Relaxed surfaces of NiAl2Ag5 (P4/mmm)

Miller indices refer to the conventional cell with roughly a = 2.9 Å, c = 15.0 Å. A slab's termination, or an adsorbate's site, needn't be the most stable one. Unless it was free, the lattice is the bulk crystal's, which may come from another functional.

A (001) slab (5 Ag, 2 Al and 1 Ni atoms), relaxed in r2SCAN with the first 3 atoms held:
8
Lattice="2.8939 0 0 0 2.8939 0 0 0 27.172" pbc="T T F"
Ag 1.447 1.447 11.322
Ag 0 0 13.418
Al 1.447 1.447 15.291
Ag 1.447 1.447 7.248
Ag 0 0 9.265
Ni 0 0 16.692
Al 1.447 1.447 18.12
Ag 0 0 19.934

A (001) slab (5 Ag, 2 Al and 1 Ni atoms), relaxed in r2SCAN with the first 4 atoms held:
8
Lattice="2.8939 0 0 0 2.8939 0 0 0 27.206" pbc="T T F"
Ag 0 0 11.356
Al 1.447 1.447 13.23
Ni 0 0 14.634
Al 1.447 1.447 16.037
Ag 0 0 7.256
Ag 1.447 1.447 9.263
Ag 0 0 17.937
Ag 1.447 1.447 19.993

A (104) slab (25 Ag, 10 Al and 5 Ni atoms), relaxed in r2SCAN:
40
Lattice="2.8939 0 0 0 18.8422 0 0 0 24.0924" pbc="T T F"
Al 1.447 0.198 7.195
Ag 0 2.509 7.252
Ag 1.447 5.068 7.341
Ag 0 7.65 7.419
Ag 1.447 10.222 7.529
Ag 0 12.847 7.698
Ni 0 17.164 7.739
Al 1.447 15.184 7.755
Ag 0 0.789 9.629
Al 1.447 17.318 9.632
Ag 1.447 3.318 9.654
Ag 0 5.855 9.704
Ag 1.447 8.396 9.777
Ag 0 10.985 9.921
Ni 0 15.346 9.88
Al 1.447 13.361 10.012
Al 1.447 15.504 11.863
Ag 0 17.856 11.937
Ag 1.447 1.572 12.012
Ag 0 4.087 12.046
Ni 0 13.509 12.046
Ag 1.447 6.603 12.08
Ag 0 9.161 12.156
Al 1.447 11.514 12.229
Al 1.447 13.656 14.08
Ni 0 11.671 14.213
Ag 0 16.032 14.171
Ag 1.447 18.621 14.315
Ag 0 2.32 14.388
Ag 1.447 4.856 14.438
Ag 0 7.386 14.463
Al 1.447 9.699 14.461
Al 1.447 11.834 16.337
Ni 0 9.853 16.353
Ag 0 14.171 16.394
Ag 1.447 16.795 16.563
Ag 0 0.525 16.673
Ag 1.447 3.107 16.751
Ag 0 5.666 16.841
Al 1.447 7.977 16.898

A (103) slab (50 Ag, 20 Al and 10 Ni atoms), relaxed in r2SCAN:
80
Lattice="2.8939 0 0 0 34.4329 0 0 0 26.8952" pbc="T T F"
Ag 0 6.213 7.256
Ag 1.447 3.731 7.437
Ag 1.447 20.869 7.423
Ag 0 18.397 7.608
Ag 0 1.23 7.666
Al 1.447 16.14 7.879
Al 1.447 33.395 7.929
Ni 0 14.392 8.707
Ni 0 31.644 8.757
Al 1.447 12.456 8.995
Al 1.447 29.697 8.996
Ag 0 10.148 9.21
Ag 0 27.384 9.21
Ag 1.447 7.579 9.309
Ag 1.447 24.793 9.325
Ag 0 22.261 9.466
Ag 0 4.937 9.695
Ag 1.447 2.39 9.945
Ag 1.447 19.636 9.898
Ag 0 17.107 10.205
Ag 0 34.319 10.273
Al 1.447 14.815 10.556
Al 1.447 32.044 10.612
Ni 0 12.891 11.073
Ni 0 30.111 11.083
Al 1.447 10.945 11.46
Al 1.447 28.169 11.457
Ag 0 8.564 11.65
Ag 0 25.796 11.635
Ag 1.447 23.209 11.774
Ag 1.447 6.02 11.888
Ag 0 20.733 12.109
Ag 0 3.497 12.195
Ag 1.447 18.226 12.445
Ag 1.447 1.001 12.524
Ag 0 15.687 12.749
Ag 0 32.919 12.832
Al 1.447 13.341 13.017
Al 1.447 30.559 13.029
Ni 0 11.379 13.448
Ni 0 28.596 13.448
Al 1.447 9.417 13.878
Al 1.447 26.632 13.866
Ag 0 7.072 14.146
Ag 0 24.273 14.063
Ag 1.447 21.758 14.371
Ag 1.447 4.532 14.451
Ag 0 19.261 14.701
Ag 0 2.025 14.786
Ag 1.447 16.738 15.007
Ag 1.447 33.982 15.121
Ag 0 14.194 15.246
Ag 0 31.395 15.26
Al 1.447 11.814 15.435
Al 1.447 29.022 15.438
Ni 0 9.867 15.822
Ni 0 27.08 15.813
Al 1.447 7.943 16.339
Al 1.447 25.148 16.283
Ag 0 22.872 16.622
Ag 0 5.651 16.69
Ag 1.447 3.122 16.997
Ag 1.447 20.368 16.95
Ag 0 17.822 17.201
Ag 0 0.497 17.429
Ag 1.447 15.18 17.586
Ag 1.447 32.398 17.57
Ag 0 12.61 17.686
Ag 0 29.807 17.685
Al 1.447 10.302 17.9
Al 1.447 27.495 17.899
Ni 0 25.547 18.139
Ni 0 8.366 18.188
Al 1.447 6.618 19.016
Al 1.447 23.796 18.966
Ag 0 21.529 19.229
Ag 0 4.361 19.287
Ag 1.447 1.889 19.472
Ag 1.447 19.027 19.458
Ag 0 16.546 19.639

A (110) slab (25 Ag, 10 Al and 5 Ni atoms), relaxed in r2SCAN:
40
Lattice="4.0926 0 0 0 14.8672 0 0 0 22.5853" pbc="T T F"
Al 2.046 1.341 7.125
Al 2.046 13.527 7.125
Ag 0 3.104 7.153
Ag 2.046 5.288 7.22
Ag 0 7.434 7.233
Ag 2.046 9.579 7.22
Ag 0 11.763 7.153
Ni 0 0 7.362
Ag 2.046 3.25 9.219
Ag 0 5.336 9.196
Ag 2.046 7.434 9.197
Ag 0 9.531 9.196
Ag 2.046 11.617 9.219
Ni 2.046 0 9.274
Al 0 1.406 9.272
Al 0 13.461 9.272
Ni 0 0 11.293
Al 2.046 1.411 11.293
Ag 0 3.33 11.293
Ag 2.046 5.404 11.293
Ag 0 7.434 11.293
Ag 2.046 9.463 11.293
Ag 0 11.537 11.293
Al 2.046 13.456 11.293
Ni 2.046 0 13.311
Al 0 1.406 13.313
Al 0 13.461 13.313
Ag 2.046 3.25 13.366
Ag 0 5.336 13.389
Ag 2.046 7.434 13.389
Ag 0 9.531 13.389
Ag 2.046 11.617 13.366
Ni 0 0 15.223
Ag 0 3.104 15.432
Ag 2.046 5.288 15.365
Ag 0 7.434 15.352
Ag 2.046 9.579 15.365
Ag 0 11.763 15.432
Al 2.046 1.341 15.461
Al 2.046 13.527 15.461
